Relaxed structures: F-43m GaP(110) on R-3m RbLaSe2(10-14)

6 cells of GaP(110) on 3 of RbLaSe2(10-14), with [1-1-1] along [20-2-1]; the film is strained by +0.1% and −0.1% in the plane and +0.1% along its normal. The learned potential PET-MAD placed the film on the substrate, for up to three pairs of terminations. DFT then relaxed up to 6 Å on each side of the interface, with the rest of the substrate held and the rest of the film rigid, and the same atoms of each slab alone.

The interface (60 Ga, 18 La, 60 P, 18 Rb and 36 Se atoms), relaxed in r2SCAN+rVV10:
192
Lattice="0 9.4079 0 -13.3284 0 0 0 0 50.4" pbc="T T F"
Se -8.885 1.649 6.779
Se -4.442 1.649 6.779
Se 0 1.649 6.779
Rb -11.104 8.343 6.858
Rb -6.662 8.343 6.858
Rb -2.219 8.343 6.858
La -11.109 3.541 7.159
La -6.666 3.541 7.159
La -2.223 3.541 7.159
Se -8.89 5.635 7.166
Se -4.447 5.635 7.166
Se -0.004 5.635 7.166
Se -11.109 3.689 10.063
Se -6.666 3.689 10.063
Se -2.224 3.689 10.063
Rb -8.887 1.017 10.165
Rb -4.444 1.017 10.165
Rb -0.001 1.017 10.165
La -8.889 5.773 10.155
La -4.446 5.773 10.155
La -0.003 5.773 10.155
Se -11.114 7.802 10.352
Se -6.671 7.802 10.352
Se -2.228 7.802 10.352
Se -8.886 5.765 13.195
Se -4.443 5.765 13.195
Se 0 5.765 13.195
Rb -11.107 3.114 13.389
Rb -6.664 3.114 13.389
Rb -2.221 3.114 13.389
La -11.107 7.818 13.389
La -6.664 7.818 13.389
La -2.221 7.818 13.389
Se -8.886 0.463 13.584
Se -4.443 0.463 13.584
Se 0 0.463 13.584
Se -11.107 7.863 16.42
Se -6.664 7.863 16.42
Se -2.221 7.863 16.42
La -8.886 0.508 16.614
La -4.443 0.508 16.614
La 0 0.508 16.614
Rb -8.886 5.212 16.614
Rb -4.443 5.212 16.614
Rb 0 5.212 16.614
Se -11.107 2.561 16.809
Se -6.664 2.561 16.809
Se -2.221 2.561 16.809
Se -8.904 0.537 19.632
Se -4.434 0.521 19.595
Rb -6.709 7.243 19.643
Se -13.323 0.498 19.685
La -6.658 2.558 19.802
La -2.203 2.592 19.84
La -11.142 2.572 19.916
Rb -11.056 7.269 19.946
Rb -2.223 7.314 19.896
Se -4.428 4.655 19.974
Se -8.911 4.55 20.073
Se -0.004 4.694 20.26
Se -2.339 2.604 22.74
Se -6.531 2.525 22.792
Se -6.755 6.654 22.773
La -4.568 4.714 22.931
Rb -4.497 9.286 22.921
Se -11.149 2.604 22.958
Rb -8.818 9.347 22.994
La -8.743 4.514 23.08
La -0.089 4.504 23.306
Se -10.828 6.552 23.453
Rb -13.212 9.339 23.453
Se -2.359 6.521 23.882
P -1.325 2.741 26.026
P -8.085 2.766 25.986
P -5.724 5.771 25.951
Ga -10.527 6.759 26.02
P -10.389 9.107 25.995
P -12.637 5.77 26.096
Ga -3.522 6.702 26.12
P -3.658 9.051 26.071
Ga -8.325 0.54 26.584
Ga -1.638 0.53 26.637
Ga -5.999 3.592 26.581
Ga -12.64 3.576 26.732
P -9.139 5.843 27.861
Ga -6.866 6.516 27.908
Ga -9.061 3.498 28.023
Ga -2.405 3.479 28.028
P -2.469 5.814 28.048
Ga -11.294 0.27 28.074
Ga -4.65 0.276 28.07
P -4.606 2.616 28.124
Ga -0.26 6.518 28.094
P -6.872 8.896 28.05
P -0.188 8.89 28.098
P -11.229 2.611 28.205
P -5.81 5.811 29.948
Ga -10.159 6.55 29.922
Ga -7.983 0.299 30
Ga -1.332 0.3 30.017
P -7.976 2.67 29.972
P -1.329 2.661 29.982
Ga -12.441 3.455 30.047
Ga -5.759 3.461 30.019
P -12.406 5.801 29.999
Ga -3.575 6.557 29.988
P -10.196 8.903 30.001
P -3.551 8.91 30.005
Ga -11.313 0.296 31.913
Ga -4.649 0.296 31.913
P -11.312 2.65 31.913
P -4.648 2.65 31.913
Ga -9.092 3.432 31.913
Ga -2.428 3.432 31.913
P -9.091 5.786 31.913
P -2.427 5.786 31.913
Ga -6.87 6.568 31.913
Ga -0.206 6.568 31.913
P -6.87 8.922 31.913
P -0.205 8.922 31.913
Ga -7.981 0.296 33.837
Ga -1.317 0.296 33.837
P -7.98 2.65 33.837
P -1.316 2.65 33.837
Ga -12.424 3.432 33.837
Ga -5.76 3.432 33.837
P -12.423 5.786 33.837
P -5.759 5.786 33.837
Ga -10.203 6.568 33.837
Ga -3.538 6.568 33.837
P -10.202 8.922 33.837
P -3.537 8.922 33.837
Ga -11.313 0.296 35.76
Ga -4.649 0.296 35.76
P -11.312 2.65 35.76
P -4.648 2.65 35.76
Ga -9.092 3.432 35.76
Ga -2.428 3.432 35.76
P -9.091 5.786 35.76
P -2.427 5.786 35.76
Ga -6.87 6.568 35.76
Ga -0.206 6.568 35.76
P -6.87 8.922 35.76
P -0.205 8.922 35.76
Ga -7.981 0.296 37.684
Ga -1.317 0.296 37.684
P -7.98 2.65 37.684
P -1.316 2.65 37.684
Ga -12.424 3.432 37.684
Ga -5.76 3.432 37.684
P -12.423 5.786 37.684
P -5.759 5.786 37.684
Ga -10.203 6.568 37.684
Ga -3.538 6.568 37.684
P -10.202 8.922 37.684
P -3.537 8.922 37.684
Ga -11.323 0.308 39.582
Ga -4.659 0.308 39.582
P -11.33 2.667 39.62
P -4.666 2.667 39.62
Ga -9.101 3.444 39.582
Ga -2.437 3.444 39.582
P -9.109 5.803 39.62
P -2.445 5.803 39.62
Ga -6.88 6.58 39.582
Ga -0.216 6.58 39.582
P -6.888 8.939 39.62
P -0.223 8.939 39.62
P -7.978 2.658 41.513
P -1.313 2.658 41.513
P -12.421 5.794 41.513
P -5.756 5.794 41.513
P -10.199 8.93 41.513
P -3.535 8.93 41.513
Ga -7.978 0.305 41.597
Ga -1.313 0.305 41.597
Ga -12.42 3.441 41.597
Ga -5.756 3.441 41.597
Ga -10.199 6.577 41.597
Ga -3.535 6.577 41.597
Ga -11.623 0.523 43.047
Ga -4.958 0.523 43.047
Ga -9.401 3.659 43.047
Ga -2.737 3.659 43.047
Ga -7.18 6.795 43.047
Ga -0.516 6.795 43.047
P -11.44 2.75 43.646
P -4.775 2.75 43.646
P -9.218 5.885 43.646
P -2.554 5.885 43.646
P -6.997 9.021 43.646
P -0.333 9.021 43.646

The strained slab of F-43m GaP(110) alone (60 Ga and 60 P atoms), relaxed in r2SCAN+rVV10:
120
Lattice="0 9.4079 0 -13.3284 0 0 0 0 30.72" pbc="T T F"
P -8.116 2.735 6.513
P -1.451 2.735 6.512
P -12.557 5.87 6.514
P -5.892 5.87 6.514
P -10.335 9.006 6.513
P -3.671 9.006 6.514
Ga -8.297 0.51 7.116
Ga -1.634 0.51 7.116
Ga -12.741 3.645 7.116
Ga -6.078 3.645 7.116
Ga -10.519 6.781 7.116
Ga -3.855 6.781 7.116
Ga -11.315 0.291 8.564
Ga -4.651 0.292 8.565
P -11.315 2.643 8.649
P -4.651 2.644 8.649
Ga -9.094 3.427 8.564
Ga -2.429 3.426 8.564
P -9.093 5.779 8.649
P -2.429 5.779 8.649
Ga -6.873 6.564 8.564
Ga -0.208 6.563 8.565
P -6.872 8.916 8.649
P -0.208 8.916 8.649
P -8.002 2.655 10.54
P -1.336 2.655 10.541
P -12.444 5.792 10.54
P -5.78 5.792 10.54
P -10.223 8.927 10.54
P -3.559 8.927 10.54
Ga -7.995 0.299 10.578
Ga -1.331 0.298 10.578
Ga -12.438 3.435 10.578
Ga -5.774 3.435 10.579
Ga -10.216 6.57 10.578
Ga -3.552 6.571 10.578
Ga -11.316 0.288 12.476
Ga -4.652 0.288 12.476
P -11.315 2.642 12.476
P -4.651 2.642 12.476
Ga -9.095 3.424 12.476
Ga -2.43 3.424 12.476
P -9.094 5.778 12.476
P -2.429 5.778 12.476
Ga -6.873 6.56 12.476
Ga -0.209 6.56 12.476
P -6.872 8.914 12.476
P -0.208 8.914 12.476
Ga -7.984 0.288 14.399
Ga -1.32 0.288 14.399
P -7.983 2.642 14.399
P -1.319 2.642 14.399
Ga -12.427 3.424 14.399
Ga -5.763 3.424 14.399
P -12.426 5.778 14.399
P -5.762 5.778 14.399
Ga -10.205 6.56 14.399
Ga -3.541 6.56 14.399
P -10.204 8.914 14.399
P -3.54 8.914 14.399
Ga -11.316 0.288 16.322
Ga -4.652 0.288 16.322
P -11.315 2.642 16.323
P -4.651 2.642 16.323
Ga -9.095 3.424 16.322
Ga -2.43 3.424 16.322
P -9.094 5.778 16.323
P -2.429 5.778 16.323
Ga -6.873 6.56 16.322
Ga -0.209 6.56 16.322
P -6.872 8.914 16.323
P -0.208 8.914 16.323
Ga -7.984 0.288 18.246
Ga -1.32 0.288 18.246
P -7.983 2.642 18.246
P -1.319 2.642 18.246
Ga -12.427 3.424 18.246
Ga -5.763 3.424 18.246
P -12.426 5.778 18.246
P -5.762 5.778 18.246
Ga -10.205 6.56 18.246
Ga -3.541 6.56 18.246
P -10.204 8.914 18.246
P -3.54 8.914 18.246
Ga -11.326 0.3 20.144
Ga -4.661 0.3 20.144
Ga -9.104 3.436 20.144
Ga -2.44 3.436 20.144
Ga -6.883 6.572 20.144
Ga -0.219 6.572 20.144
P -11.333 2.66 20.182
P -4.669 2.66 20.182
P -9.112 5.796 20.182
P -2.448 5.796 20.182
P -6.89 8.932 20.182
P -0.226 8.932 20.182
P -7.981 2.65 22.075
P -1.316 2.65 22.075
P -12.423 5.786 22.075
P -5.759 5.786 22.075
P -10.202 8.922 22.075
P -3.538 8.922 22.075
Ga -7.98 0.297 22.159
Ga -1.316 0.297 22.159
Ga -12.423 3.433 22.159
Ga -5.759 3.433 22.159
Ga -10.202 6.569 22.159
Ga -3.538 6.569 22.159
Ga -11.625 0.516 23.61
Ga -4.961 0.516 23.61
Ga -9.404 3.652 23.61
Ga -2.74 3.652 23.61
Ga -7.183 6.788 23.61
Ga -0.518 6.788 23.61
P -11.442 2.742 24.208
P -4.778 2.742 24.208
P -9.221 5.878 24.208
P -2.557 5.878 24.208
P -7 9.014 24.208
P -0.335 9.014 24.208
